Relaxed point defects in Fe3Al2Si3 (P-1)

Each is one defect in a periodic cell, named by the atoms that it adds and removes. Nearby atoms may have rearranged, and its site needn't be the most stable one. Unless it was free, the lattice is the bulk crystal's, which may come from another functional.

Mn in place of one Fe atom (Al20Fe29MnSi30, charge +1, atomic moments summing to 2.1 μB), loosely relaxed in r2SCAN:
80
Lattice="-7.0456 1.8907 -6.7594 -7.9404 -6.2 0.0763 -7.8177 4.2041 6.8513" pbc="T T T"
Al -9.446 -0.231 -6.398
Si -8.124 1.798 -6.027
Fe -5.914 1.622 -5.186
Fe -10.454 1.614 -5.147
Al -11.516 -0.842 -4.872
Si -13.704 -2.405 -4.334
Mn -16.035 -3.274 -3.904
Fe -11.445 -3.294 -3.903
Si -9.216 0.719 -3.561
Si -4.666 0.742 -3.599
Si -13.781 0.697 -3.524
Si -11.501 1.097 -3.099
Si -6.946 1.141 -3.119
Fe -8.098 -1.049 -2.756
Fe -17.208 -1.122 -2.686
Fe -12.639 -1.052 -2.721
Si -10.381 -1.924 -2.293
Si -5.823 -1.91 -2.322
Si -11.571 4.221 -2.296
Si -14.919 -1.954 -2.245
Al -12.581 -3.506 -1.756
Al -8.028 -3.487 -1.789
Al -13.766 2.644 -1.758
Al -9.207 2.649 -1.763
Fe -14.825 0.206 -1.472
Fe -10.258 0.233 -1.508
Fe -5.705 0.245 -1.55
Si -3.483 0.063 -0.753
Si -12.596 0.017 -0.672
Si -8.034 0.037 -0.709
Si -17.151 -0.005 -0.641
Fe -4.674 -1.871 -0.352
Al -10.102 -4.109 -0.25
Fe -18.357 -1.934 -0.251
Fe -13.794 -1.915 -0.275
Fe -9.236 -1.891 -0.323
Al -11.281 2.046 -0.26
Al -6.722 2.073 -0.307
Fe -14.974 4.239 -0.29
Al -15.839 2.024 -0.228
Al -11.52 -2.153 0.424
Al -6.953 -2.134 0.388
Fe -4.448 1.831 0.402
Al -12.696 3.999 0.423
Fe -7.824 -4.352 0.455
Al -16.075 -2.18 0.476
Fe -18.122 1.762 0.511
Fe -13.561 1.787 0.485
Fe -8.999 1.803 0.459
Si -10.204 -0.125 0.841
Si -5.646 -0.101 0.798
Si -19.323 -0.168 0.909
Si -14.758 -0.148 0.878
Fe -7.975 -0.322 1.647
Fe -17.097 -0.36 1.709
Fe -12.53 -0.336 1.682
Al -9.03 -2.726 1.906
Al -10.213 3.399 1.917
Al -13.596 -2.778 1.957
Al -14.772 3.381 1.958
Si -11.265 -4.309 2.439
Si -7.854 1.837 2.422
Si -16.977 1.799 2.483
Si -12.417 1.818 2.456
Fe -14.703 0.928 2.923
Fe -10.14 0.951 2.893
Fe -5.582 0.967 2.851
Si -15.856 -1.235 3.295
Si -11.291 -1.219 3.27
Si -13.577 -0.835 3.728
Si -9.014 -0.804 3.704
Si -18.143 -0.851 3.756
Fe -6.792 3.2 4.029
Fe -11.352 3.184 4.057
Si -9.077 2.313 4.495
Al -11.283 0.735 5.032
Fe -16.905 -1.728 5.342
Fe -12.338 -1.715 5.317
Si -14.674 -1.913 6.142
Al -13.354 0.115 6.559

Mn in place of one Fe atom (Al40Fe59MnSi60, charge -1), relaxed in r2SCAN:
160
Lattice="-4.6834 -10.4252 -6.7414 -11.1973 -1.9748 6.8939 -11.6064 1.8696 -6.7258" pbc="T T T"
Si -17.36 -8.644 -12.695
Fe -15.127 -8.836 -11.903
Si -15.044 -6.677 -11.104
Mn -17.318 -7.551 -10.656
Fe -12.75 -7.54 -10.675
Si -11.628 -9.305 -9.88
Si -20.745 -9.354 -9.822
Si -16.184 -9.31 -9.842
Fe -13.943 -5.293 -9.505
Si -11.684 -6.168 -9.072
Si -16.244 -6.198 -9.04
Al -9.327 -7.73 -8.564
Al -18.448 -7.763 -8.501
Al -13.89 -7.745 -8.535
Fe -16.13 -4.039 -8.257
Fe -11.567 -4.016 -8.292
Si -13.903 -4.228 -7.458
Si -18.466 -4.25 -7.423
Al -6.842 -8.344 -7.051
Fe -15.104 -6.16 -7.061
Fe -10.544 -6.141 -7.098
Al -12.588 -2.196 -7.054
Fe -11.725 0.011 -7.113
Al -20.53 -8.394 -6.985
Al -15.971 -8.369 -7.027
Al -11.409 -8.353 -7.048
Fe -19.669 -6.181 -7.027
Al -8.26 -6.383 -6.377
Al -14.003 -0.243 -6.354
Fe -18.247 -8.633 -6.259
Fe -13.685 -8.612 -6.294
Fe -9.128 -8.594 -6.327
Al -21.944 -6.444 -6.274
Al -17.383 -6.419 -6.313
Al -12.821 -6.4 -6.345
Fe -14.866 -2.455 -6.302
Fe -10.304 -2.434 -6.337
Fe -22.807 -8.657 -6.226
Si -6.946 -4.348 -5.977
Si -19.449 -10.566 -5.87
Si -14.889 -10.544 -5.904
Si -10.327 -10.526 -5.935
Si -16.067 -4.387 -5.91
Si -11.507 -4.366 -5.944
Si -24.013 -10.59 -5.836
Fe -17.219 -10.757 -5.066
Fe -12.658 -10.736 -5.1
Fe -8.111 -10.725 -5.142
Fe -18.4 -4.598 -5.073
Fe -13.837 -4.577 -5.107
Fe -9.28 -4.556 -5.143
Fe -21.781 -10.781 -5.032
Al -10.335 -7.007 -4.857
Al -5.779 -6.989 -4.887
Al -11.517 -0.835 -4.866
Al -24.028 -7.073 -4.758
Al -19.461 -7.047 -4.792
Al -14.901 -7.026 -4.827
Al -16.076 -0.865 -4.835
Si -7.975 -8.573 -4.352
Si -9.165 -2.403 -4.364
Si -21.666 -8.627 -4.253
Si -17.105 -8.604 -4.288
Si -12.543 -8.583 -4.322
Si -18.285 -2.445 -4.297
Si -13.723 -2.421 -4.331
Fe -10.276 -9.452 -3.88
Fe -16.012 -3.315 -3.859
Fe -11.451 -3.293 -3.893
Fe -6.89 -3.271 -3.927
Fe -19.392 -9.494 -3.815
Fe -14.832 -9.473 -3.849
Fe -20.574 -3.336 -3.825
Si -3.483 -5.412 -3.575
Si -9.223 0.728 -3.556
Si -17.163 -5.469 -3.478
Si -12.602 -5.448 -3.512
Si -8.045 -5.425 -3.548
Si -13.77 0.738 -3.516
Si -21.725 -5.491 -3.444
Si -13.703 -11.239 -3.054
Si -14.884 -5.08 -3.064
Si -10.325 -5.057 -3.097
Si -5.767 -5.044 -3.127
Si -18.265 -11.26 -3.02
Si -24.006 -5.126 -2.996
Si -19.445 -5.101 -3.03
Fe -8.094 -1.038 -2.758
Fe -16.035 -7.236 -2.683
Fe -11.476 -7.213 -2.716
Fe -6.929 -7.173 -2.741
Fe -17.217 -1.08 -2.694
Fe -12.659 -1.062 -2.724
Fe -20.594 -7.257 -2.649
Si -9.2 -8.078 -2.281
Si -14.941 -1.945 -2.255
Si -10.385 -1.922 -2.287
Si -5.822 -1.905 -2.322
Si -18.322 -8.127 -2.209
Si -13.761 -8.104 -2.244
Si -19.504 -1.967 -2.22
Al -8.029 -3.483 -1.783
Al -3.467 -3.465 -1.817
Al -15.973 -9.685 -1.707
Al -11.405 -9.661 -1.739
Al -21.709 -3.546 -1.683
Al -17.147 -3.525 -1.716
Al -12.588 -3.502 -1.749
Fe -13.648 -5.95 -1.467
Fe -9.092 -5.924 -1.497
Fe -14.837 0.201 -1.472
Fe -10.266 0.228 -1.508
Fe -5.709 0.248 -1.544
Fe -18.208 -5.972 -1.434
Fe -19.385 0.186 -1.447
Si -11.417 -6.14 -0.663
Si -12.604 0.019 -0.677
Si -8.04 0.038 -0.707
Si -3.479 0.057 -0.742
Si -20.539 -6.183 -0.596
Si -15.979 -6.164 -0.629
Si -21.719 -0.024 -0.606
Si -17.16 -0.004 -0.64
Fe -4.682 -1.877 -0.352
Fe -12.619 -8.072 -0.272
Al -10.106 -4.106 -0.262
Al -5.544 -4.087 -0.297
Fe -13.802 -1.918 -0.279
Fe -9.242 -1.895 -0.314
Al -13.485 -10.287 -0.221
Fe -17.183 -8.094 -0.237
Al -19.224 -4.15 -0.196
Al -14.665 -4.129 -0.229
Fe -18.359 -1.939 -0.25
Al -11.519 -2.153 0.437
Al -6.957 -2.134 0.404
Fe -15.756 -10.544 0.519
Al -14.897 -8.338 0.483
Fe -16.941 -4.39 0.523
Fe -12.382 -4.367 0.49
Fe -7.821 -4.345 0.458
Al -20.637 -2.199 0.502
Al -16.078 -2.176 0.472
Si -9.024 -6.279 0.849
Si -13.583 -6.302 0.883
Fe -15.914 -6.514 1.72
Fe -11.354 -6.489 1.686
Al -9.035 -2.757 1.925
Al -18.156 -2.8 1.991
Al -13.596 -2.779 1.959
Si -15.801 -4.36 2.496
Si -11.24 -4.337 2.462
Fe -13.527 -5.227 2.934
Si -6.737 -1.178 3.24
Si -15.861 -1.224 3.306
Si -11.3 -1.204 3.273
Fe -14.733 -2.991 4.099
Fe -10.169 -2.968 4.066
Si -12.459 -3.86 4.539
Fe -12.347 -1.708 5.314

One interstitial H atom (Al20Fe30HSi30, charge -1), loosely relaxed in r2SCAN:
81
Lattice="-7.0456 1.8907 -6.7594 -7.9404 -6.2 0.0763 -7.8177 4.2041 6.8513" pbc="T T T"
Al -9.45 -0.215 -6.391
Si -8.128 1.814 -5.987
H -11.653 -2.573 -5.383
Fe -5.898 1.603 -5.177
Fe -10.471 1.603 -5.144
Al -11.536 -0.736 -4.861
Si -13.76 -2.433 -4.308
Fe -16.018 -3.324 -3.856
Fe -11.496 -3.295 -3.872
Si -9.228 0.731 -3.555
Si -4.664 0.748 -3.575
Si -13.786 0.72 -3.519
Si -11.506 1.133 -3.075
Si -6.948 1.113 -3.135
Fe -8.11 -1.044 -2.76
Fe -17.205 -1.082 -2.703
Fe -12.658 -1.042 -2.731
Si -10.395 -1.919 -2.291
Si -5.829 -1.894 -2.331
Si -11.565 4.244 -2.294
Si -14.959 -1.939 -2.246
Al -8.048 -3.482 -1.789
Al -13.779 2.653 -1.755
Al -9.209 2.673 -1.79
Al -12.594 -3.506 -1.741
Fe -14.831 0.218 -1.479
Fe -10.266 0.232 -1.509
Fe -5.707 0.253 -1.539
Si -12.606 0.012 -0.67
Si -8.038 0.032 -0.705
Si -3.474 0.067 -0.742
Si -17.169 -0.01 -0.636
Fe -4.683 -1.857 -0.355
Al -10.103 -4.107 -0.254
Fe -18.362 -1.959 -0.253
Fe -13.803 -1.919 -0.282
Fe -9.244 -1.892 -0.314
Al -11.286 2.04 -0.262
Al -6.727 2.07 -0.307
Fe -14.992 4.235 -0.28
Al -15.854 2.022 -0.223
Al -11.521 -2.158 0.44
Al -6.96 -2.136 0.421
Fe -9.002 1.803 0.448
Fe -4.444 1.831 0.417
Al -12.712 3.978 0.428
Fe -7.81 -4.345 0.453
Al -16.079 -2.186 0.468
Fe -18.172 1.786 0.524
Fe -13.569 1.782 0.481
Si -10.209 -0.125 0.841
Si -5.653 -0.091 0.802
Si -19.316 -0.232 0.902
Si -14.771 -0.149 0.873
Fe -7.98 -0.313 1.643
Fe -17.083 -0.389 1.691
Fe -12.54 -0.346 1.671
Al -9.039 -2.758 1.923
Al -10.216 3.395 1.918
Al -13.602 -2.783 1.957
Al -14.784 3.375 1.955
Si -7.862 1.842 2.424
Si -11.238 -4.332 2.465
Si -16.969 1.763 2.493
Si -12.424 1.808 2.456
Fe -14.709 0.939 2.928
Fe -10.138 0.956 2.887
Fe -5.588 0.98 2.859
Si -15.868 -1.228 3.315
Si -11.304 -1.207 3.275
Si -18.142 -0.867 3.747
Si -13.586 -0.85 3.711
Si -9.027 -0.819 3.684
Fe -6.79 3.196 4.03
Fe -11.368 3.179 4.065
Si -9.081 2.335 4.498
Al -11.26 0.748 5.029
Fe -12.349 -1.69 5.33
Fe -16.905 -1.714 5.369
Si -14.669 -1.928 6.172
Al -13.401 0.164 6.409

One interstitial H atom (Al40Fe60HSi60, charge +1), relaxed in r2SCAN:
161
Lattice="-4.6834 -10.4252 -6.7414 -11.1973 -1.9748 6.8939 -11.6064 1.8696 -6.7258" pbc="T T T"
Si -17.371 -8.706 -12.71
Fe -15.149 -8.824 -11.894
Si -15.001 -6.679 -11.103
Fe -17.325 -7.573 -10.65
Fe -12.755 -7.541 -10.677
Si -16.19 -9.347 -9.851
Si -11.625 -9.307 -9.877
Si -20.753 -9.349 -9.807
Fe -13.96 -5.304 -9.509
Si -11.686 -6.172 -9.07
Si -16.248 -6.185 -9.041
Al -9.349 -7.723 -8.576
Al -18.458 -7.775 -8.499
Al -13.89 -7.754 -8.532
Fe -16.132 -4.037 -8.259
Fe -11.571 -4.022 -8.295
Si -13.903 -4.234 -7.457
Si -18.465 -4.251 -7.425
Al -6.883 -8.286 -7.233
Fe -15.106 -6.164 -7.069
Fe -10.542 -6.143 -7.097
Al -12.587 -2.207 -7.059
Fe -11.722 0.003 -7.114
Al -20.53 -8.397 -6.976
Al -15.968 -8.377 -7.013
Al -11.405 -8.356 -7.042
Fe -19.666 -6.183 -7.034
Al -8.258 -6.38 -6.362
Al -14.014 -0.273 -6.356
Fe -18.246 -8.636 -6.261
Fe -13.685 -8.615 -6.294
Fe -9.11 -8.593 -6.333
Al -21.944 -6.443 -6.279
Al -17.382 -6.425 -6.313
Al -12.821 -6.403 -6.347
Fe -14.868 -2.464 -6.303
Fe -10.304 -2.438 -6.337
Fe -22.807 -8.656 -6.224
Si -6.951 -4.335 -5.983
Si -19.446 -10.568 -5.865
Si -14.885 -10.548 -5.901
Si -10.322 -10.527 -5.935
Si -16.069 -4.393 -5.909
Si -11.505 -4.372 -5.943
Si -24.004 -10.592 -5.831
H -5.931 -8.7 -5.417
Fe -17.217 -10.757 -5.063
Fe -12.656 -10.737 -5.098
Fe -8.088 -10.724 -5.128
Fe -18.4 -4.6 -5.077
Fe -13.838 -4.582 -5.109
Fe -9.276 -4.557 -5.14
Fe -21.778 -10.778 -5.03
Al -10.343 -7.003 -4.859
Al -5.789 -6.861 -4.888
Al -11.518 -0.863 -4.87
Al -24.014 -7.062 -4.753
Al -19.46 -7.045 -4.793
Al -14.898 -7.024 -4.827
Al -16.085 -0.873 -4.83
Si -9.163 -2.404 -4.364
Si -21.663 -8.625 -4.254
Si -17.102 -8.604 -4.29
Si -12.544 -8.584 -4.322
Si -8.019 -8.563 -4.339
Si -18.287 -2.448 -4.295
Si -13.726 -2.432 -4.329
Fe -14.829 -9.471 -3.851
Fe -10.271 -9.453 -3.885
Fe -16.012 -3.313 -3.859
Fe -11.451 -3.296 -3.893
Fe -6.891 -3.266 -3.926
Fe -19.389 -9.493 -3.815
Fe -20.572 -3.334 -3.827
Si -3.481 -5.403 -3.578
Si -9.221 0.729 -3.555
Si -17.162 -5.467 -3.481
Si -12.603 -5.452 -3.512
Si -8.039 -5.423 -3.541
Si -13.793 0.685 -3.518
Si -21.723 -5.494 -3.448
Si -13.702 -11.236 -3.055
Si -14.883 -5.079 -3.063
Si -10.323 -5.06 -3.095
Si -5.759 -5.001 -3.101
Si -18.261 -11.268 -3.028
Si -24.004 -5.12 -2.995
Si -19.444 -5.099 -3.03
Fe -6.907 -7.198 -2.758
Fe -8.094 -1.035 -2.758
Fe -16.034 -7.233 -2.683
Fe -11.477 -7.219 -2.712
Fe -17.219 -1.078 -2.687
Fe -12.652 -1.06 -2.725
Fe -20.595 -7.258 -2.65
Si -9.211 -8.083 -2.269
Si -14.943 -1.948 -2.252
Si -10.379 -1.929 -2.286
Si -5.82 -1.9 -2.318
Si -18.323 -8.111 -2.223
Si -13.76 -8.1 -2.247
Si -19.505 -1.966 -2.219
Al -8.027 -3.479 -1.78
Al -3.466 -3.463 -1.816
Al -15.943 -9.671 -1.714
Al -11.411 -9.666 -1.739
Al -21.705 -3.554 -1.685
Al -17.148 -3.524 -1.717
Al -12.586 -3.506 -1.75
Fe -13.649 -5.95 -1.465
Fe -9.086 -5.931 -1.501
Fe -14.828 0.207 -1.475
Fe -10.267 0.226 -1.511
Fe -5.703 0.25 -1.539
Fe -18.207 -5.967 -1.434
Fe -19.399 0.189 -1.437
Si -11.421 -6.141 -0.664
Si -12.598 0.016 -0.672
Si -8.037 0.038 -0.706
Si -3.469 0.049 -0.727
Si -20.538 -6.186 -0.597
Si -15.977 -6.151 -0.635
Si -21.723 -0.031 -0.604
Si -17.163 -0.004 -0.638
Fe -12.627 -8.078 -0.269
Al -10.104 -4.108 -0.263
Al -5.544 -4.089 -0.288
Fe -13.8 -1.914 -0.281
Fe -9.239 -1.895 -0.314
Fe -4.679 -1.876 -0.345
Al -13.483 -10.29 -0.204
Fe -17.176 -8.083 -0.249
Al -19.226 -4.147 -0.2
Al -14.663 -4.124 -0.229
Fe -18.363 -1.935 -0.246
Al -11.516 -2.155 0.438
Al -6.957 -2.134 0.407
Al -14.898 -8.323 0.479
Fe -16.941 -4.384 0.525
Fe -12.38 -4.367 0.49
Fe -7.821 -4.348 0.457
Al -20.637 -2.201 0.507
Al -16.078 -2.173 0.472
Fe -15.8 -10.538 0.553
Si -9.022 -6.28 0.849
Si -13.582 -6.296 0.883
Fe -15.917 -6.504 1.72
Fe -11.354 -6.491 1.684
Al -9.035 -2.759 1.925
Al -18.156 -2.797 1.993
Al -13.594 -2.783 1.957
Si -15.799 -4.35 2.497
Si -11.239 -4.338 2.461
Fe -13.528 -5.226 2.934
Si -6.74 -1.186 3.238
Si -15.859 -1.226 3.308
Si -11.294 -1.204 3.268
Fe -14.727 -2.989 4.107
Fe -10.172 -2.97 4.07
Si -12.457 -3.861 4.536
Fe -12.335 -1.704 5.321

One Al vacancy (Al23Fe36Si36, net moment 1.1 μB), relaxed in r2SCAN:
95
Lattice="7.9404 6.2 -0.0763 -3.666 8.0696 -6.8021 -15.1497 20.3433 -6.7529" pbc="T T T"
Fe -14.136 30.278 -13.193
Si -15.331 28.336 -12.81
Fe -13.118 28.144 -11.997
Al -14.177 25.726 -11.74
Si -8.438 30.341 -11.277
Si -11.805 24.166 -11.227
Fe -9.518 23.296 -10.784
Fe -10.718 29.46 -10.787
Fe -14.087 23.283 -10.75
Si -7.297 27.322 -10.451
Si -10.615 21.211 -10.372
Si -11.872 27.284 -10.407
Si -8.218 21.464 -10.061
Si -12.943 21.509 -9.963
Si -9.585 27.692 -10.003
Fe -9.501 19.385 -9.695
Fe -10.74 25.524 -9.614
Fe -6.178 25.563 -9.638
Si -11.834 18.498 -9.156
Si -7.23 18.542 -9.183
Si -8.468 24.664 -9.174
Si -13.02 24.632 -9.143
Al -6.147 22.932 -8.816
Al -4.923 16.927 -8.661
Al -9.49 16.94 -8.649
Al -15.239 23.055 -8.606
Al -10.65 23.092 -8.622
Fe -6.004 14.497 -8.392
Fe -11.712 20.646 -8.363
Fe -2.642 20.68 -8.429
Fe -8.343 26.834 -8.402
Fe -7.226 20.639 -8.317
Si -8.345 14.297 -7.56
Si -3.779 14.323 -7.616
Si -9.479 20.452 -7.577
Si -4.983 20.489 -7.639
Si -14.08 20.443 -7.523
Al -7.015 16.33 -7.161
Al 2.097 16.357 -7.209
Fe -10.697 18.518 -7.188
Fe -6.14 18.526 -7.177
Fe -1.582 18.558 -7.235
Al -8.192 22.491 -7.174
Al -3.637 22.5 -7.217
Fe -7.333 24.699 -7.216
Fe -4.967 12.374 -7.141
Al -2.438 16.321 -7.12
Al -12.743 22.452 -7.103
Al 1.879 12.144 -6.45
Al -2.659 12.156 -6.483
Fe -0.158 16.104 -6.478
Al -13.002 18.26 -6.501
Al -3.867 18.319 -6.541
Fe -3.57 9.968 -6.383
Al -7.242 12.116 -6.425
Fe -9.291 16.065 -6.397
Fe -4.726 16.065 -6.417
Al -8.416 18.282 -6.449
Fe -5.912 22.245 -6.446
Si 3.185 14.183 -6.094
Si -2.548 20.331 -6.078
Si -1.334 14.139 -5.999
Si -5.96 14.17 -6.035
Si -7.113 20.304 -6.029
Fe -3.676 13.984 -5.268
Fe 0.855 13.982 -5.273
Fe -2.522 7.813 -5.232
Fe -8.252 13.94 -5.197
Fe -4.876 20.118 -5.242
Si -4.701 11.54 -4.989
Al -0.229 11.529 -4.957
Al 4.371 11.556 -5.031
Al -5.919 17.67 -4.957
Al -1.369 17.721 -4.993
Si 2.155 9.967 -4.476
Si 0.974 16.147 -4.5
Si -2.374 9.971 -4.416
Si -3.55 16.115 -4.425
Fe -1.25 15.375 -4.054
Fe -4.678 9.104 -3.991
Fe -0.116 9.057 -4.019
Si -1.295 6.93 -3.631
Si 1.976 13.131 -3.613
Si -3.612 7.28 -3.207
Si 0.995 7.309 -3.203
Si -0.503 13.38 -3.247
Fe 3.215 11.349 -2.88
Fe -0.17 5.144 -2.829
Fe -1.272 11.211 -2.777
Si -2.445 4.275 -2.354
Si 0.926 10.447 -2.398
Al 3.276 8.896 -1.898
Fe 2.225 6.437 -1.599
Si 4.465 6.255 -0.807
Fe 3.276 4.318 -0.421

One interstitial B atom (Al20BFe30Si30, charge +1), relaxed in r2SCAN:
81
Lattice="-7.0456 1.8907 -6.7594 -7.9404 -6.2 0.0763 -7.8177 4.2041 6.8513" pbc="T T T"
Al -9.441 -0.241 -6.416
Si -8.247 1.827 -6.031
Fe -6.134 1.514 -5.164
Fe -10.477 1.578 -5.15
Al -11.497 -0.83 -4.865
B -12.626 -3.872 -4.479
Si -13.904 -2.323 -4.336
Fe -16.075 -3.322 -3.858
Fe -11.13 -3.181 -3.84
Si -4.822 0.492 -3.604
Si -9.252 0.686 -3.563
Si -13.784 0.694 -3.528
Si -11.513 1.098 -3.079
Si -7.026 1.131 -3.053
Fe -12.674 -1.084 -2.75
Fe -17.225 -1.089 -2.684
Fe -8.051 -1.01 -2.716
Si -10.275 -1.877 -2.256
Si -5.821 -1.917 -2.303
Si -11.559 4.228 -2.301
Si -14.977 -1.974 -2.218
Al -12.535 -3.529 -1.791
Al -8.024 -3.476 -1.795
Al -13.762 2.64 -1.766
Al -9.235 2.651 -1.786
Fe -14.817 0.196 -1.484
Fe -10.264 0.238 -1.489
Fe -5.687 0.254 -1.54
Fe -19.388 0.168 -1.432
Si -17.119 -0.006 -0.654
Si -12.591 0.007 -0.685
Si -8.029 0.04 -0.675
Si -3.466 0.048 -0.733
Al -10.111 -4.084 -0.326
Fe -13.782 -1.922 -0.297
Fe -9.219 -1.886 -0.286
Fe -4.68 -1.882 -0.348
Al -6.707 2.079 -0.316
Fe -14.998 4.231 -0.317
Fe -18.352 -1.942 -0.238
Al -15.826 2.024 -0.246
Al -11.288 2.043 -0.237
Fe -7.85 -4.366 0.444
Al -11.515 -2.153 0.422
Al -6.958 -2.149 0.416
Fe -4.434 1.823 0.398
Al -12.715 4.028 0.376
Al -16.06 -2.185 0.476
Fe -18.087 1.776 0.506
Fe -13.552 1.78 0.475
Fe -8.996 1.81 0.456
Si -5.646 -0.103 0.808
Si -19.156 -0.158 0.869
Si -14.747 -0.15 0.869
Si -10.199 -0.124 0.852
Fe -17.023 -0.34 1.705
Fe -12.533 -0.347 1.677
Fe -7.969 -0.31 1.651
Al -13.583 -2.78 1.949
Al -9.106 -2.746 1.913
Al -14.792 3.364 1.938
Al -10.202 3.386 1.913
Si -7.844 1.844 2.415
Si -11.252 -4.353 2.457
Si -16.868 1.849 2.484
Si -12.418 1.801 2.454
Fe -14.673 0.94 2.93
Fe -10.148 0.95 2.889
Fe -5.576 0.969 2.854
Si -15.849 -1.23 3.318
Si -11.294 -1.216 3.267
Si -18.158 -0.901 3.749
Si -13.571 -0.852 3.724
Si -9.014 -0.812 3.695
Fe -6.788 3.196 4.019
Fe -11.328 3.177 4.061
Si -9.069 2.298 4.483
Al -11.273 0.728 5.029
Fe -16.905 -1.744 5.339
Si -14.705 -1.927 6.146
Al -13.356 0.107 6.533

One interstitial B atom (Al20BFe30Si30, charge +2, atomic moments summing to 1.1 μB), loosely relaxed in r2SCAN:
81
Lattice="-7.0456 1.8907 -6.7594 -7.9404 -6.2 0.0763 -7.8177 4.2041 6.8513" pbc="T T T"
Al -9.468 -0.206 -6.325
Si -8.084 1.827 -5.973
B -12.659 -2.935 -5.698
Fe -13.742 -4.586 -5.104
Fe -10.453 1.638 -5.142
Al -11.646 -0.799 -4.901
Si -13.841 -2.398 -4.141
Fe -16.017 -3.269 -3.851
Fe -11.503 -3.271 -3.917
Si -9.23 0.735 -3.561
Si -4.683 0.709 -3.556
Si -13.784 0.724 -3.52
Si -11.503 1.126 -3.091
Si -6.956 1.154 -3.123
Fe -8.121 -1.03 -2.76
Fe -17.22 -1.056 -2.681
Fe -12.677 -1.04 -2.687
Si -5.825 -1.816 -2.366
Si -10.415 -1.893 -2.281
Si -11.563 4.223 -2.301
Si -15.032 -1.912 -2.144
Al -8.112 -3.453 -1.805
Al -13.794 2.651 -1.754
Al -9.215 2.66 -1.788
Al -12.589 -3.496 -1.731
Fe -10.27 0.242 -1.507
Fe -5.703 0.284 -1.529
Fe -14.85 0.247 -1.45
Si -12.615 0.034 -0.661
Si -8.05 0.064 -0.708
Si -3.449 0.094 -0.73
Si -17.189 0.008 -0.641
Fe -4.657 -1.811 -0.379
Fe -18.345 -1.958 -0.26
Fe -13.811 -1.89 -0.257
Fe -9.24 -1.878 -0.314
Al -11.282 2.04 -0.26
Al -6.728 2.088 -0.302
Fe -14.995 4.252 -0.272
Al -10.067 -4.103 -0.182
Al -15.87 2.029 -0.169
Al -11.518 -2.139 0.432
Al -6.946 -2.068 0.359
Fe -4.436 1.852 0.421
Al -12.715 3.962 0.41
Fe -7.645 -4.326 0.468
Al -16.078 -2.174 0.501
Fe -18.335 1.765 0.545
Fe -13.575 1.797 0.493
Fe -9.005 1.817 0.455
Si -10.203 -0.11 0.846
Si -5.635 -0.066 0.814
Si -19.251 -0.321 0.91
Si -14.768 -0.131 0.895
Fe -7.982 -0.298 1.648
Fe -17.111 -0.329 1.717
Fe -12.532 -0.311 1.678
Al -9.016 -2.708 1.931
Al -10.209 3.388 1.924
Al -13.597 -2.798 1.951
Al -14.78 3.39 1.967
Si -7.856 1.85 2.423
Si -11.236 -4.3 2.468
Si -17.021 1.819 2.489
Si -12.407 1.83 2.455
Fe -14.71 0.949 2.936
Fe -10.134 0.982 2.888
Fe -5.59 0.987 2.863
Si -15.866 -1.201 3.317
Si -11.284 -1.178 3.264
Si -13.576 -0.875 3.657
Si -9.014 -0.778 3.702
Si -18.154 -0.855 3.767
Fe -6.794 3.216 4.025
Fe -11.33 3.213 4.068
Si -9.057 2.365 4.497
Al -11.152 0.8 5.042
Fe -12.334 -1.711 5.278
Fe -16.868 -1.687 5.369
Al -13.432 0.305 6.011
Si -14.612 -1.93 6.152
